Relaxed surfaces of Sc3Ni6Ge2 (Im-3m)

Miller indices refer to the conventional cell with roughly a = 8.6 Å. A slab's termination, or an adsorbate's site, needn't be the most stable one. Unless it was free, the lattice is the bulk crystal's, which may come from another functional.

A (100) slab (8 Ge, 24 Ni and 12 Sc atoms), relaxed in RPBE with the first 22 atoms held:
44
Lattice="8.6638 0 0 0 8.6638 0 0 0 22.1778" pbc="T T F"
Ni 2.893 0 6.498
Ni 5.77 0 6.498
Ni 0 2.893 6.498
Ni 0 5.77 6.498
Sc 0 0 6.679
Ge 2.152 2.152 6.889
Ge 6.511 2.152 6.889
Ge 2.152 6.511 6.889
Ge 6.511 6.511 6.889
Sc 4.332 4.332 7.33
Ni 4.332 1.524 7.732
Ni 1.524 4.332 7.732
Ni 7.14 4.332 7.732
Ni 4.332 7.14 7.732
Sc 2.461 0 9.146
Sc 6.203 0 9.146
Sc 0 2.461 9.146
Ni 2.946 2.946 9.146
Ni 5.718 2.946 9.146
Ni 2.946 5.718 9.146
Ni 5.718 5.718 9.146
Sc 0 6.203 9.146
Ni 4.332 1.375 10.516
Ni 1.375 4.332 10.516
Ni 7.289 4.332 10.516
Ni 4.332 7.289 10.516
Sc 4.332 4.332 11.037
Ge 2.17 2.17 11.327
Ge 6.494 2.17 11.327
Ge 2.17 6.494 11.327
Ge 6.494 6.494 11.327
Sc 0 0 11.584
Ni 2.987 0 12.147
Ni 5.677 0 12.147
Ni 0 2.987 12.147
Ni 0 5.677 12.147
Sc 4.332 1.826 13.285
Sc 1.826 4.332 13.285
Sc 6.837 4.332 13.285
Sc 4.332 6.837 13.285
Ni 1.307 1.307 13.418
Ni 7.356 1.307 13.418
Ni 1.307 7.356 13.418
Ni 7.356 7.356 13.418

A (100) slab (8 Ge, 24 Ni and 12 Sc atoms), relaxed in RPBE with the first 22 atoms held:
44
Lattice="8.6638 0 0 0 8.6638 0 0 0 22.1778" pbc="T T F"
Ni 1.316 1.316 6.258
Ni 7.348 1.316 6.258
Ni 1.316 7.348 6.258
Ni 7.348 7.348 6.258
Sc 4.332 1.827 6.394
Sc 1.827 4.332 6.394
Sc 6.836 4.332 6.394
Sc 4.332 6.836 6.394
Ni 2.985 0 7.528
Ni 5.679 0 7.528
Ni 0 2.985 7.528
Ni 0 5.679 7.528
Sc 0 0 8.071
Ge 2.166 2.166 8.366
Ge 6.498 2.166 8.366
Ge 2.166 6.498 8.366
Ge 6.498 6.498 8.366
Sc 4.332 4.332 8.661
Ni 4.332 1.386 9.146
Ni 1.386 4.332 9.146
Ni 7.278 4.332 9.146
Ni 4.332 7.278 9.146
Ni 2.926 2.926 10.534
Ni 5.738 2.926 10.534
Ni 2.926 5.738 10.534
Ni 5.738 5.738 10.534
Sc 2.486 0 10.553
Sc 6.178 0 10.553
Sc 0 2.486 10.553
Sc 0 6.178 10.553
Ni 4.332 1.544 11.963
Ni 1.544 4.332 11.963
Ni 7.12 4.332 11.963
Ni 4.332 7.12 11.963
Sc 4.332 4.332 12.337
Ge 2.148 2.148 12.806
Ge 6.516 2.148 12.806
Ge 2.148 6.516 12.806
Ge 6.516 6.516 12.806
Sc 0 0 13.012
Ni 2.903 0 13.189
Ni 5.76 0 13.189
Ni 0 2.903 13.189
Ni 0 5.76 13.189

A (100) slab with H added as an adsorbate (8 Ge, 1 H, 24 Ni and 12 Sc atoms), relaxed in RPBE with the first 22 atoms held:
45
Lattice="8.6638 0 0 0 8.6638 0 0 0 22.1778" pbc="T T F"
Ni 2.893 0 6.498
Ni 5.77 0 6.498
Ni 0 2.893 6.498
Ni 0 5.77 6.498
Sc 0 0 6.679
Ge 2.152 2.152 6.889
Ge 6.511 2.152 6.889
Ge 2.152 6.511 6.889
Ge 6.511 6.511 6.889
Sc 4.332 4.332 7.33
Ni 4.332 1.524 7.732
Ni 1.524 4.332 7.732
Ni 7.14 4.332 7.732
Ni 4.332 7.14 7.732
Sc 2.461 0 9.146
Sc 6.203 0 9.146
Sc 0 2.461 9.146
Ni 2.946 2.946 9.146
Ni 5.718 2.946 9.146
Ni 2.946 5.718 9.146
Ni 5.718 5.718 9.146
Sc 0 6.203 9.146
Ni 4.337 1.367 10.513
Ni 1.367 4.337 10.513
Ni 7.282 4.331 10.519
Ni 4.331 7.282 10.519
Sc 4.328 4.328 11.031
Ge 2.145 2.145 11.281
Ge 6.472 2.169 11.347
Ge 2.169 6.472 11.347
Ge 6.495 6.495 11.337
Sc 0.031 0.031 11.626
Ni 8.658 2.979 12.116
Ni 2.979 8.658 12.116
Ni 5.67 0.001 12.16
Ni 0.001 5.67 12.16
Sc 4.202 1.864 13.339
Sc 1.864 4.202 13.339
Sc 6.845 4.327 13.287
Sc 4.327 6.845 13.287
Ni 7.355 1.309 13.419
Ni 7.345 7.345 13.425
Ni 1.309 7.355 13.419
Ni 1.414 1.414 13.493
H 2.493 2.493 14.431

A (100) slab with H added as an adsorbate (8 Ge, 1 H, 24 Ni and 12 Sc atoms), relaxed in RPBE with the first 22 atoms held:
45
Lattice="8.6638 0 0 0 8.6638 0 0 0 22.1778" pbc="T T F"
Ni 2.893 0 6.498
Ni 5.77 0 6.498
Ni 0 2.893 6.498
Ni 0 5.77 6.498
Sc 0 0 6.679
Ge 2.152 2.152 6.889
Ge 6.511 2.152 6.889
Ge 2.152 6.511 6.889
Ge 6.511 6.511 6.889
Sc 4.332 4.332 7.33
Ni 4.332 1.524 7.732
Ni 1.524 4.332 7.732
Ni 7.14 4.332 7.732
Ni 4.332 7.14 7.732
Sc 2.461 0 9.146
Sc 6.203 0 9.146
Sc 0 2.461 9.146
Ni 2.946 2.946 9.146
Ni 5.718 2.946 9.146
Ni 2.946 5.718 9.146
Ni 5.718 5.718 9.146
Sc 0 6.203 9.146
Ni 4.332 1.382 10.51
Ni 1.382 4.332 10.51
Ni 7.282 4.332 10.51
Ni 4.332 7.282 10.51
Sc 4.332 4.332 11.019
Ge 2.164 2.164 11.332
Ge 6.5 2.164 11.332
Ge 2.164 6.5 11.332
Ge 6.5 6.5 11.332
Sc 0 0 11.563
Ni 3.005 0 12.128
Ni 5.659 0 12.128
Ni 0 3.005 12.128
Ni 0 5.659 12.128
Sc 4.332 1.832 13.276
Sc 1.832 4.332 13.276
Sc 6.832 4.332 13.276
Sc 4.332 6.832 13.276
Ni 1.295 1.295 13.419
Ni 7.369 1.295 13.419
Ni 1.295 7.369 13.419
Ni 7.369 7.369 13.419
H 0 0 13.885

A (100) slab with H added as an adsorbate (8 Ge, 1 H, 24 Ni and 12 Sc atoms), relaxed in RPBE with the first 22 atoms held:
45
Lattice="8.6638 0 0 0 8.6638 0 0 0 22.1778" pbc="T T F"
Ni 2.893 0 6.498
Ni 5.77 0 6.498
Ni 0 2.893 6.498
Ni 0 5.77 6.498
Sc 0 0 6.679
Ge 2.152 2.152 6.889
Ge 6.511 2.152 6.889
Ge 2.152 6.511 6.889
Ge 6.511 6.511 6.889
Sc 4.332 4.332 7.33
Ni 4.332 1.524 7.732
Ni 1.524 4.332 7.732
Ni 7.14 4.332 7.732
Ni 4.332 7.14 7.732
Sc 2.461 0 9.146
Sc 6.203 0 9.146
Sc 0 2.461 9.146
Ni 2.946 2.946 9.146
Ni 5.718 2.946 9.146
Ni 2.946 5.718 9.146
Ni 5.718 5.718 9.146
Sc 0 6.203 9.146
Ni 4.332 1.375 10.512
Ni 1.375 4.332 10.512
Ni 7.289 4.332 10.512
Ni 4.332 7.289 10.512
Sc 4.332 4.332 11.052
Ge 2.178 2.178 11.333
Ge 6.486 2.178 11.333
Ge 2.178 6.486 11.333
Ge 6.486 6.486 11.333
Sc 0 0 11.605
Ni 2.993 0 12.149
Ni 5.671 0 12.149
Ni 0 2.993 12.149
Ni 0 5.671 12.149
Sc 4.332 1.831 13.265
Sc 1.831 4.332 13.265
H 4.332 4.332 13.287
Sc 6.833 4.332 13.265
Sc 4.332 6.833 13.265
Ni 1.319 1.319 13.425
Ni 7.345 1.319 13.425
Ni 1.319 7.345 13.425
Ni 7.345 7.345 13.425

A (100) slab with S added as an adsorbate (8 Ge, 24 Ni, 1 S and 12 Sc atoms), relaxed in RPBE with the first 22 atoms held:
45
Lattice="8.6638 0 0 0 8.6638 0 0 0 22.1778" pbc="T T F"
Ni 2.893 0 6.498
Ni 5.77 0 6.498
Ni 0 2.893 6.498
Ni 0 5.77 6.498
Sc 0 0 6.679
Ge 2.152 2.152 6.889
Ge 6.511 2.152 6.889
Ge 2.152 6.511 6.889
Ge 6.511 6.511 6.889
Sc 4.332 4.332 7.33
Ni 4.332 1.524 7.732
Ni 1.524 4.332 7.732
Ni 7.14 4.332 7.732
Ni 4.332 7.14 7.732
Sc 2.461 0 9.146
Sc 6.203 0 9.146
Sc 0 2.461 9.146
Ni 2.946 2.946 9.146
Ni 5.718 2.946 9.146
Ni 2.946 5.718 9.146
Ni 5.718 5.718 9.146
Sc 0 6.203 9.146
Ni 4.332 1.368 10.519
Ni 1.368 4.332 10.519
Ni 7.296 4.332 10.519
Ni 4.332 7.296 10.519
Sc 4.332 4.332 11.047
Ge 2.19 2.19 11.346
Ge 6.474 2.19 11.346
Ge 2.19 6.474 11.346
Ge 6.474 6.474 11.346
Sc 0 0 11.569
Ni 2.964 0 12.132
Ni 5.7 0 12.132
Ni 0 2.964 12.132
Ni 0 5.7 12.132
Sc 4.332 1.816 13.291
Sc 1.816 4.332 13.291
Sc 6.848 4.332 13.291
Sc 4.332 6.848 13.291
Ni 1.281 1.281 13.403
Ni 7.382 1.281 13.403
Ni 1.281 7.382 13.403
Ni 7.382 7.382 13.403
S 4.332 4.332 14.053
